Relaxed crystal structures

Cu2HgSiTe3S (Cm), relaxed in HSE06+D3:
{"group": "Cm", "cell": {"a": 8.284, "b": 8.394, "c": 6.946, "beta": 125.72}, "sites": [["Cu", "4b", 0, 0.2225, 0], ["Hg", "2a", 0.5026, 0, 0.4736], ["Si", "2a", 0.0101, 0, 0.4559], ["Te", "2a", 0.6368, 0, 0.1874], ["Te", "4b", 0.1266, 0.2264, 0.7408], ["S", "2a", 0.105, 0, 0.2285]]}

BaCuScTe2S (Cmcm), relaxed in HSE06+D3:
{"group": "Cmcm", "cell": {"a": 4.09, "b": 14.223, "c": 10.182}, "sites": [["Ba", "4c", 0, 0.7278, 0.25], ["Sc", "4a", 0, 0, 0], ["Cu", "4c", 0, 0.4793, 0.25], ["S", "4c", 0, 0.0593, 0.25], ["Te", "8f", 0, 0.3629, 0.054]]}

Ba2CuScO3Te (P4/nmm), relaxed in HSE06+D3:
{"group": "P4/nmm", "origin": 2, "cell": {"a": 4.173, "c": 16.686}, "sites": [["Cu", "2a", 0.75, 0.25, 0], ["Te", "2c", 0.25, 0.25, 0.0942], ["Ba", "2c", 0.75, 0.75, 0.1947], ["Ba", "2c", 0.75, 0.75, 0.4159], ["Sc", "2c", 0.25, 0.25, 0.3134], ["O", "4f", 0.75, 0.25, 0.2955], ["O", "2c", 0.25, 0.25, 0.4302]]}

BaSrCuScO3Te (P4/nmm), relaxed in HSE06+D3:
{"group": "P4/nmm", "origin": 2, "cell": {"a": 4.117, "c": 16.266}, "sites": [["Cu", "2a", 0.75, 0.25, 0], ["Te", "2c", 0.25, 0.25, 0.0989], ["Sr", "2c", 0.75, 0.75, 0.1955], ["Ba", "2c", 0.75, 0.75, 0.4145], ["Sc", "2c", 0.25, 0.25, 0.3055], ["O", "4f", 0.75, 0.25, 0.2874], ["O", "2c", 0.25, 0.25, 0.4272]]}

Ba2CuMgO2TeF (P4/nmm), relaxed in HSE06+D3:
{"group": "P4/nmm", "origin": 2, "cell": {"a": 4.151, "c": 16.581}, "sites": [["Cu", "2a", 0.75, 0.25, 0], ["Te", "2c", 0.25, 0.25, 0.0954], ["Ba", "2c", 0.75, 0.75, 0.1976], ["Ba", "2c", 0.75, 0.75, 0.4019], ["Mg", "2c", 0.25, 0.25, 0.3082], ["O", "4f", 0.75, 0.25, 0.3031], ["F", "2c", 0.25, 0.25, 0.4354]]}

BaSrCuAlO3Te (P4/nmm), relaxed in HSE06+D3:
{"group": "P4/nmm", "origin": 2, "cell": {"a": 3.894, "c": 16.779}, "sites": [["Cu", "2a", 0.75, 0.25, 0], ["Te", "2c", 0.25, 0.25, 0.1023], ["Sr", "2c", 0.75, 0.75, 0.2023], ["Ba", "2c", 0.75, 0.75, 0.4167], ["Al", "2c", 0.25, 0.25, 0.3154], ["O", "4f", 0.75, 0.25, 0.2961], ["O", "2c", 0.25, 0.25, 0.4221]]}

Ba2CuMgO2SeF (P4/nmm), relaxed in HSE06+D3:
{"group": "P4/nmm", "origin": 2, "cell": {"a": 4.09, "c": 15.993}, "sites": [["Cu", "2a", 0.75, 0.25, 0], ["Se", "2c", 0.25, 0.25, 0.089], ["Ba", "2c", 0.75, 0.75, 0.1837], ["Ba", "2c", 0.75, 0.75, 0.3977], ["Mg", "2c", 0.25, 0.25, 0.2988], ["O", "4f", 0.75, 0.25, 0.2937], ["F", "2c", 0.25, 0.25, 0.4322]]}

BaSrCuMgO2SeF (P4/nmm), relaxed in HSE06+D3:
{"group": "P4/nmm", "origin": 2, "cell": {"a": 4.026, "c": 15.565}, "sites": [["Cu", "2a", 0.75, 0.25, 0], ["Se", "2c", 0.25, 0.25, 0.0938], ["Sr", "2c", 0.75, 0.75, 0.1837], ["Ba", "2c", 0.75, 0.75, 0.3948], ["Mg", "2c", 0.25, 0.25, 0.2865], ["O", "4f", 0.75, 0.25, 0.2847], ["F", "2c", 0.25, 0.25, 0.4305]]}

Ba4Cu2MgScO5Te2F (P4/nmm), relaxed in HSE06+D3:
{"group": "P4/nmm", "origin": 2, "cell": {"a": 4.163, "c": 33.263}, "sites": [["Cu", "4f", 0.75, 0.25, 0.2515], ["Te", "2c", 0.25, 0.25, 0.2989], ["Te", "2c", 0.75, 0.75, 0.2041], ["Ba", "2c", 0.75, 0.75, 0.3495], ["Ba", "2c", 0.25, 0.25, 0.1535], ["Ba", "2c", 0.75, 0.75, 0.4512], ["Ba", "2c", 0.25, 0.25, 0.0422], ["Mg", "2c", 0.25, 0.25, 0.4046], ["Sc", "2c", 0.75, 0.75, 0.0937], ["O", "4f", 0.75, 0.25, 0.402], ["O", "4f", 0.75, 0.25, 0.1028], ["O", "2c", 0.75, 0.75, 0.0351], ["F", "2c", 0.25, 0.25, 0.4679]]}

Ba4Cu2MgScO5TeSeF (P4/nmm), relaxed in HSE06+D3:
{"group": "P4/nmm", "origin": 2, "cell": {"a": 4.132, "c": 32.722}, "sites": [["Cu", "4f", 0.75, 0.25, 0.2578], ["Se", "2c", 0.25, 0.25, 0.301], ["Te", "2c", 0.75, 0.75, 0.2092], ["Ba", "2c", 0.75, 0.75, 0.3466], ["Ba", "2c", 0.25, 0.25, 0.157], ["Ba", "2c", 0.75, 0.75, 0.4503], ["Ba", "2c", 0.25, 0.25, 0.043], ["Mg", "2c", 0.25, 0.25, 0.4023], ["Sc", "2c", 0.75, 0.75, 0.0957], ["O", "4f", 0.75, 0.25, 0.3999], ["O", "4f", 0.75, 0.25, 0.1052], ["O", "2c", 0.75, 0.75, 0.0359], ["F", "2c", 0.25, 0.25, 0.4671]]}

Ba2Sr2Cu2MgScO5TeSeF (P4/nmm), relaxed in HSE06+D3:
{"group": "P4/nmm", "origin": 2, "cell": {"a": 4.073, "c": 31.853}, "sites": [["Cu", "4f", 0.75, 0.25, 0.2581], ["Se", "2c", 0.25, 0.25, 0.3032], ["Te", "2c", 0.75, 0.75, 0.2067], ["Sr", "2c", 0.75, 0.75, 0.3466], ["Sr", "2c", 0.25, 0.25, 0.1569], ["Ba", "2c", 0.75, 0.75, 0.4488], ["Ba", "2c", 0.25, 0.25, 0.0438], ["Mg", "2c", 0.25, 0.25, 0.3966], ["Sc", "2c", 0.75, 0.75, 0.0999], ["O", "4f", 0.75, 0.25, 0.3956], ["O", "4f", 0.75, 0.25, 0.1096], ["O", "2c", 0.75, 0.75, 0.0374], ["F", "2c", 0.25, 0.25, 0.4661]]}

BaSrCuScO3Se (P4/nmm), relaxed in HSE06+D3:
{"group": "P4/nmm", "origin": 2, "cell": {"a": 4.07, "c": 15.612}, "sites": [["Cu", "2a", 0.75, 0.25, 0], ["Se", "2c", 0.25, 0.25, 0.0921], ["Sr", "2c", 0.75, 0.75, 0.1803], ["Ba", "2c", 0.75, 0.75, 0.4107], ["Sc", "2c", 0.25, 0.25, 0.2958], ["O", "4f", 0.75, 0.25, 0.2763], ["O", "2c", 0.25, 0.25, 0.4234]]}

Ba2Sr2Cu2MgScO5TeSeF (Pmma), relaxed in HSE06+D3:
{"group": "Pmma", "cell": {"a": 5.76, "b": 5.778, "c": 15.844}, "sites": [["Cu", "4g", 0, 0.2752, 0], ["Te", "2e", 0.25, 0, 0.0939], ["Se", "2f", 0.25, 0.5, 0.9014], ["Sr", "2e", 0.25, 0, 0.8091], ["Sr", "2f", 0.25, 0.5, 0.1893], ["Ba", "2e", 0.25, 0, 0.5917], ["Ba", "2f", 0.25, 0.5, 0.4018], ["Sc", "2e", 0.25, 0, 0.3019], ["Mg", "2f", 0.25, 0.5, 0.7084], ["O", "8l", -0.0009, 0.2533, 0.2867], ["O", "2e", 0.25, 0, 0.4282], ["F", "2f", 0.25, 0.5, 0.5717]]}
